Relaxed surfaces of BaLaCuTe3 (Cmcm)

Miller indices refer to the conventional cell with roughly a = 4.5 Å, b = 14.8 Å, c = 11.9 Å. A slab's termination, or an adsorbate's site, needn't be the most stable one. Unless it was free, the lattice is the bulk crystal's, which may come from another functional.

A (130) slab (8 Ba, 8 Cu, 8 La and 24 Te atoms), relaxed in r2SCAN+rVV10:
48
Lattice="10.0365 0 0 0 11.8695 0 0 0 28.4521" pbc="T T F"
Te 3.064 2.967 8.508
Cu 5.62 2.967 8.579
Ba 9.667 2.967 8.625
Te 6.972 0.837 8.868
Te 6.972 5.098 8.868
La 3.971 0.07 9.392
La 3.971 5.865 9.392
Te 0.899 6.748 9.447
Te 0.899 11.056 9.447
Te 4.669 8.902 9.854
Ba 8.22 8.902 9.962
Cu 2.038 8.902 10.513
Cu 2.778 2.967 11.19
Ba 6.718 2.967 11.783
Te 0.127 2.967 11.934
Te 3.938 0.88 12.372
Te 3.938 5.055 12.372
La 0.841 5.958 12.545
La 0.841 11.846 12.545
Te 7.819 6.797 12.784
Te 7.819 11.007 12.784
Te 1.627 8.902 13.237
Ba 5.082 8.902 13.276
Cu 9.027 8.902 13.822
Cu 9.713 2.967 14.63
Ba 3.622 2.967 15.176
Te 7.077 2.967 15.215
Te 0.885 0.862 15.668
Te 0.885 5.072 15.668
La 7.863 0.023 15.907
La 7.863 5.912 15.907
Te 4.766 6.815 16.081
Te 4.766 10.99 16.081
Te 8.577 8.902 16.518
Ba 1.986 8.902 16.669
Cu 5.926 8.902 17.262
Cu 6.666 2.967 17.939
Ba 0.484 2.967 18.49
Te 4.035 2.967 18.599
Te 7.805 0.814 19.005
Te 7.805 5.121 19.005
La 4.733 6.005 19.061
La 4.733 11.8 19.061
Te 1.732 6.772 19.584
Te 1.732 11.033 19.584
Ba 9.074 8.902 19.827
Cu 3.084 8.902 19.873
Te 5.64 8.902 19.944

A (011) slab (6 Ba, 6 Cu, 6 La and 18 Te atoms), relaxed in r2SCAN+rVV10:
36
Lattice="4.5233 0 0 0 18.9649 0 0 0 30.3159" pbc="T T F"
Te 2.262 0.881 8.543
Cu 0 18.516 8.505
Te 0 15.903 8.706
Te 2.262 5.561 9.876
La 2.262 17.258 10.398
Ba 0 2.716 10.484
La 0 7.725 10.511
Te 2.262 10.014 10.521
Ba 0 12.698 10.771
Te 2.262 14.712 12.29
Cu 2.262 5.552 12.494
Te 0 18.398 12.507
Te 2.262 3.003 13.192
Cu 0 15.86 13.262
Te 0 6.792 13.441
Te 0 11.412 14.391
Ba 2.262 18.362 15.096
La 0 4.107 15.158
Ba 2.262 8.818 15.22
La 2.262 13.59 15.158
Te 0 15.768 15.925
Te 0 1.423 16.875
Te 2.262 5.212 17.124
Cu 0 11.32 17.054
Cu 2.262 2.662 17.822
Te 0 8.782 17.809
Te 2.262 12.467 18.026
Ba 0 14.482 19.545
La 0 0.49 19.805
Ba 0 5.499 19.832
Te 2.262 17.166 19.795
La 2.262 9.922 19.918
Te 2.262 2.654 20.439
Te 0 11.277 21.61
Te 2.262 7.334 21.773
Cu 0 8.663 21.811

A (010) slab (4 Ba, 4 Cu, 4 La and 12 Te atoms), relaxed in r2SCAN+rVV10:
24
Lattice="4.5233 0 0 0 11.8695 0 0 0 30.6787" pbc="T T F"
Ba 0 2.967 8.584
Te 2.262 0.737 9.56
Te 2.262 5.198 9.56
Te 0 8.902 10.532
Cu 2.262 2.967 11.062
La 0 6.107 11.727
La 0 11.697 11.727
Cu 2.262 8.902 12.085
Te 0 2.967 12.503
Te 2.262 6.825 13.818
Te 2.262 10.979 13.818
Ba 2.262 2.967 15.169
Ba 0 8.902 15.51
Te 0 0.891 16.86
Te 0 5.044 16.86
Te 2.262 8.902 18.175
Cu 0 2.967 18.593
La 2.262 0.172 18.952
La 2.262 5.763 18.952
Cu 0 8.902 19.617
Te 2.262 2.967 20.147
Te 0 6.672 21.118
Te 0 11.132 21.118
Ba 2.262 8.902 22.095

A (001) slab (4 Ba, 4 Cu, 4 La and 12 Te atoms), relaxed in r2SCAN+rVV10:
24
Lattice="4.5233 0 0 0 14.7912 0 0 0 27.6695" pbc="T T F"
Te 2.262 6.536 7.908
Cu 0 7.589 8.64
Ba 0 4.128 8.747
Te 2.262 1.642 9.319
Te 0 9.558 10.255
La 0 14.697 10.721
La 2.262 7.537 10.998
Te 2.262 12.677 11.538
Te 0 5.317 11.963
Te 0 1.02 13.581
Ba 0 11.024 13.61
Cu 2.262 14.307 13.575
Ba 2.262 3.629 14.06
Cu 0 6.912 14.094
Te 2.262 8.416 14.089
Te 2.262 12.713 15.707
Te 0 5.281 16.131
La 0 0.141 16.671
La 2.262 7.301 16.949
Te 2.262 2.163 17.415
Te 0 9.038 18.351
Ba 2.262 11.524 18.923
Cu 2.262 0.193 19.029
Te 0 13.932 19.762
